Relaxed point defects in K2PbTe2 (Cmc21)

Each is one defect in a periodic cell, named by the atoms that it adds and removes. Nearby atoms may have rearranged, and its site needn't be the most stable one. Unless it was free, the lattice is the bulk crystal's, which may come from another functional.

One K vacancy (K23Pb12Te24), relaxed in r2SCAN+rVV10:
59
Lattice="0 0 -14.4054 -8.195 9.6734 -7.2027 16.3901 0 14.4054" pbc="T T T"
K -2.811 5.845 -16.152
Te -5.551 8.31 -15.956
Pb 0 7.823 -12.982
Pb -5.55 7.855 -12.905
K 0 3.783 -12.659
Te -2.765 6.461 -12.589
K -2.788 9.465 -10.705
K 2.788 9.465 -10.705
Pb 2.651 1.86 -9.455
Te 5.408 3.238 -8.973
Te 0 3.475 -9.025
K -2.749 5.817 -8.948
K 2.749 5.817 -8.948
Te -5.434 8.168 -8.837
Te 5.434 8.168 -8.837
Te 0 8.402 -8.783
K 5.363 0.257 -7.1
K 0 0.409 -7.141
Pb -5.647 7.843 -5.867
Pb 5.647 7.843 -5.867
Pb 0 7.822 -5.75
Te -2.839 6.529 -5.394
Te 2.839 6.529 -5.394
K 5.343 3.84 -5.298
K 0 3.932 -5.322
Te 8.195 6.028 -5.325
Te 8.195 1.309 -5.194
Te 2.649 1.376 -5.017
K 8.195 9.341 -3.799
K -2.822 9.454 -3.512
K 2.822 9.454 -3.512
Pb 8.195 1.884 -2.165
Pb 2.561 1.793 -1.902
Pb 13.829 1.793 -1.902
Te 0 3.587 -1.829
Te 5.363 3.199 -1.748
Te 11.027 3.199 -1.748
K 2.811 5.845 -1.747
K 8.195 5.777 -1.679
Te 5.551 8.31 -1.55
Te 0 8.366 -1.595
K 5.419 0.199 0.079
K 10.971 0.199 0.079
Pb 5.55 7.855 1.5
Te 2.765 6.461 1.817
Te 2.717 1.4 1.931
Te 13.673 1.4 1.931
K 5.415 3.852 1.876
K 10.975 3.852 1.876
Te 8.195 6.249 1.894
Te 8.195 1.264 2.038
K 8.195 9.358 3.899
Pb 13.739 1.86 4.951
Pb 8.195 1.844 5.081
Te 10.982 3.238 5.432
K 8.195 5.747 5.534
K 11.027 0.257 7.305
K 11.047 3.84 9.108
Te 13.741 1.376 9.388
